Relaxed structures from a DFT study of the aqueous equilibrium [Ni(C2H3O2)(H2O)5]⁺ + C2H3O2⁻ ⇌ [Ni(C2H3O2)2(H2O)3] + 2 H2O; ligand, in any protonation state: acetate

They can include metastable forms and fragments. Learned potentials proposed many of the starting structures.

A dissolved species (4 C, 14 H, 1 Ni and 8 O atoms, triplet), relaxed in B3LYP-D4 in a continuum of water:
27
pbc="F F F"
Ni -0.028 -0.021 -0.102
O 1.02 -1.778 -0.196
C 0.835 -2.847 0.474
C 1.76 -4.004 0.167
O -0.065 -2.984 1.347
H 2.807 -3.669 0.215
H 1.574 -4.346 -0.865
H 1.603 -4.841 0.859
O -1.073 1.734 -0.278
C -0.888 2.835 0.338
C -1.835 3.966 -0.005
O 0.015 3.019 1.198
H -1.557 4.895 0.509
H -2.858 3.679 0.287
H -1.839 4.128 -1.094
O 1.267 0.751 1.356
O -1.313 -0.707 1.408
O 1.271 0.673 -1.634
O -1.382 -0.831 -1.525
H 0.907 1.693 1.389
H 2.175 0.822 1.02
H -1.153 -0.243 2.244
H -0.918 -1.629 1.522
H 1.703 -0.053 -2.113
H 0.808 1.188 -2.314
H -0.929 -1.293 -2.25
H -1.909 -0.138 -1.957

A dissolved species (4 C, 12 H, 1 Ni and 7 O atoms, triplet), relaxed in B3LYP-D4 in a continuum of water:
24
pbc="F F F"
Ni 0.062 -0.239 0.453
O -1.458 2.353 -0.879
C -1.757 1.246 -1.403
C -2.803 1.196 -2.495
O -1.244 0.131 -1.054
H -3.74 0.81 -2.06
H -2.993 2.192 -2.914
H -2.497 0.5 -3.289
O 1.919 -0.461 -0.566
C 2.479 -0.76 0.536
C 3.958 -1.017 0.602
O 1.767 -0.805 1.59
H 4.335 -1.387 -0.36
H 4.195 -1.724 1.408
H 4.461 -0.062 0.826
O 0.447 1.785 0.786
O -1.388 -0.191 1.978
O -0.358 -2.287 0.145
H -0.284 2.175 0.211
H 0.255 2.055 1.697
H -1.857 0.657 2.036
H -2.085 -0.859 1.869
H -0.116 -2.846 0.9
H -1.3 -2.463 -0.014

A dissolved species (4 C, 10 H, 1 Ni and 6 O atoms, triplet), relaxed in B3LYP-D4 in a continuum of water:
21
pbc="F F F"
Ni -0.267 0.386 0.447
O 1.652 1.245 0.338
C 1.623 1.146 -0.931
C 2.766 1.645 -1.767
O 0.589 0.645 -1.476
H 2.854 1.062 -2.694
H 2.555 2.693 -2.042
H 3.706 1.62 -1.202
O -1.857 -0.932 0.056
C -1.074 -1.924 0.214
C -1.567 -3.328 0.012
O 0.14 -1.694 0.514
H -1.457 -3.577 -1.057
H -0.968 -4.041 0.595
H -2.63 -3.409 0.273
O -1.291 2.203 0.34
O -0.559 0.444 2.513
H -0.805 2.944 0.74
H -1.415 0.824 2.771
H -1.461 2.481 -0.575
H -0.535 -0.434 2.929

A dissolved species (4 C, 14 H, 1 Ni and 8 O atoms, triplet), relaxed in B3LYP-D4 in a continuum of water:
27
pbc="F F F"
Ni 0.039 0.029 0.047
O -0.391 0.244 2.041
C -1.253 -0.468 2.656
C -1.403 -0.258 4.145
O -1.957 -1.349 2.084
H -2.459 -0.336 4.44
H -0.987 0.707 4.462
H -0.853 -1.063 4.661
O 0.478 -0.252 -1.935
C 1.293 0.483 -2.586
C 1.494 0.174 -4.052
O 1.905 1.461 -2.07
H 2.526 0.394 -4.357
H 0.825 0.831 -4.633
H 1.239 -0.869 -4.282
O 0.125 -2.068 0.35
O 2.109 0.229 0.443
O -2.033 -0.121 -0.352
O 0.007 2.132 -0.212
H -0.052 -2.568 -0.463
H 2.287 0.755 1.239
H -2.31 -0.669 0.421
H 0.681 2.219 -0.927
H -0.653 -2.217 0.928
H -2.233 -0.648 -1.141
H 2.404 0.782 -0.313
H -0.828 2.447 -0.594

A dissolved species (4 C, 14 H, 1 Ni and 8 O atoms, triplet), relaxed in B3LYP-D4 in a continuum of water:
27
pbc="F F F"
Ni -0.611 0.231 0.662
O -0.473 -0.511 -1.247
C -1.401 -0.993 -1.975
C -1.011 -1.445 -3.366
O -2.608 -1.085 -1.615
H -0.948 -0.554 -4.013
H -0.02 -1.92 -3.357
H -1.759 -2.129 -3.788
O 1.379 0.719 0.611
C 2.382 -0.029 0.853
C 3.752 0.579 0.639
O 2.292 -1.229 1.231
H 3.773 1.62 0.994
H 3.957 0.595 -0.445
H 4.534 -0.009 1.136
O -2.672 -0.119 0.784
O -0.679 1.016 2.639
O -1.014 2.18 -0.092
O -0.257 -1.686 1.434
H -0.184 2.672 -0.204
H -3.186 0.703 0.821
H -1.4 1.651 2.785
H 0.752 -1.657 1.431
H -0.519 -1.747 2.365
H 0.134 1.506 2.844
H -1.398 2.137 -0.984
H -2.813 -0.497 -0.143

A dissolved species (4 C, 14 H, 1 Ni and 8 O atoms, triplet), relaxed in B3LYP-D4 in a continuum of water:
27
pbc="F F F"
Ni -0.459 -0.003 0.623
O -0.486 -1.053 -1.137
C -1.492 -1.51 -1.772
C -1.216 -2.169 -3.106
O -2.683 -1.42 -1.365
H -0.282 -2.747 -3.069
H -2.051 -2.812 -3.414
H -1.088 -1.376 -3.862
O 1.564 0.291 0.367
C 2.139 1.414 0.547
C 3.627 1.494 0.289
O 1.523 2.458 0.908
H 4.08 0.497 0.208
H 4.117 2.072 1.086
H 3.785 2.036 -0.658
O -2.512 -0.241 0.928
O -0.299 1.071 2.454
O -0.831 1.828 -0.385
O -0.082 -1.787 1.699
H -1.651 2.255 -0.089
H -2.7 -0.861 1.65
H -1.133 1.496 2.711
H -0.163 -2.563 1.122
H 0.83 -1.819 2.034
H 0.299 1.803 2.178
H -0.098 2.375 -0.018
H -2.739 -0.731 0.072

A dissolved species with 12 outer waters (4 C, 38 H, 1 Ni and 20 O atoms, triplet), relaxed in B3LYP-D4 in a continuum of water:
63
pbc="F F F"
Ni 0.115 0.256 0.477
O 0.749 -1.726 0.555
C 0.172 -2.723 1.099
C 0.687 -4.098 0.746
O -0.817 -2.612 1.878
H 1.781 -4.092 0.65
H 0.267 -4.374 -0.236
H 0.368 -4.845 1.485
O -0.522 2.228 0.296
C 0.081 3.298 0.636
C -0.53 4.603 0.184
O 1.158 3.308 1.294
H -0.117 5.452 0.743
H -1.624 4.573 0.285
H -0.298 4.735 -0.885
O 1.323 0.813 2.101
O -1.512 -0.095 1.785
O 1.699 0.607 -0.866
O -1.174 -0.301 -1.09
H 1.461 1.776 1.878
H 2.215 0.382 2.163
H -1.33 0.332 2.656
H -1.366 -1.075 1.933
H 1.847 -0.202 -1.419
H 1.566 1.374 -1.485
H -0.791 -0.646 -1.935
H -1.762 0.456 -1.33
O 1.583 2.867 -2.335
H 2.24 3.315 -1.746
H 2.02 2.803 -3.198
O -2.473 -3.252 -3.228
H -3.151 -3.137 -3.912
H -2.874 -2.884 -2.399
O 1.966 -1.878 -1.915
H 1.59 -2.046 -1.022
H 1.182 -1.884 -2.509
O -0.553 1.1 4.069
H -0.475 0.49 4.818
H 0.275 0.981 3.548
O 3.315 3.849 -0.404
H 2.605 3.797 0.273
H 3.803 3.007 -0.28
O -2.793 1.912 -1.177
H -2.04 2.23 -0.625
H -3.371 1.437 -0.537
O 4.248 1.193 -0.048
H 4.866 0.856 -0.715
H 3.348 0.933 -0.369
O -0.364 -1.545 -3.376
H -1.122 -2.185 -3.433
H -0.364 -1.05 -4.209
O -4.061 0.228 0.702
H -3.197 0.154 1.169
H -4.071 -0.575 0.143
O -3.306 -2.106 -0.881
H -2.492 -1.557 -0.83
H -3.224 -2.781 -0.165
O 3.783 -0.324 2.185
H 4.134 0.199 1.424
H 4.308 -0.046 2.95
O -3.034 -4.001 1.121
H -3.72 -3.91 1.8
H -2.226 -3.592 1.515

A dissolved species with 12 outer waters (4 C, 36 H, 1 Ni and 19 O atoms, triplet), relaxed in B3LYP-D4 in a continuum of water:
60
pbc="F F F"
Ni 1.216 -0.091 -0.196
O -0.611 2.639 -0.686
C -1.016 1.637 -1.335
C -2.317 1.718 -2.092
O -0.391 0.52 -1.356
H -3.126 1.451 -1.391
H -2.5 2.739 -2.45
H -2.338 1.004 -2.926
O 2.87 -0.187 -1.572
C 3.623 -0.639 -0.652
C 5.058 -0.975 -0.924
O 3.132 -0.775 0.514
H 5.216 -1.199 -1.987
H 5.384 -1.815 -0.296
H 5.669 -0.095 -0.659
O 1.763 1.867 0.247
O 0.127 -0.265 1.561
O 0.773 -2.067 -0.704
H 0.951 2.349 -0.055
H 1.82 2.044 1.22
H -0.266 0.611 1.817
H -0.643 -0.887 1.525
H 1.098 -2.662 0.01
H -0.196 -2.207 -0.8
O -4.667 0.672 4.55
H -4.096 0.352 5.267
H -5.434 0.077 4.57
O 1.708 2.323 2.964
H 1.96 1.409 3.227
H 0.731 2.309 2.941
O -1.776 -2.668 -3.851
H -2.541 -2.476 -4.415
H -1.145 -1.916 -4.002
O -3.382 0.735 2.08
H -3.039 -0.166 1.89
H -3.834 0.668 2.951
O -1.921 -1.826 -1.249
H -1.547 -0.931 -1.392
H -2.006 -2.215 -2.153
O -2.157 -1.721 1.436
H -2.205 -1.937 0.475
H -2.276 -2.556 1.912
O -1.052 2.116 2.135
H -1.952 1.695 2.167
H -0.97 2.463 1.227
O -0.078 -0.553 -3.994
H 0.876 -0.791 -4.076
H -0.167 -0.176 -3.095
O 2.273 -0.424 3.306
H 1.443 -0.524 2.788
H 2.957 -0.543 2.625
O -2.242 4.811 -0.156
H -1.677 4.033 -0.376
H -2.397 4.733 0.797
O 2.62 -1.192 -4.085
H 3.12 -0.655 -4.717
H 2.833 -0.812 -3.199
O 2.206 -3.305 1.285
H 2.718 -2.476 1.182
H 1.823 -3.248 2.173
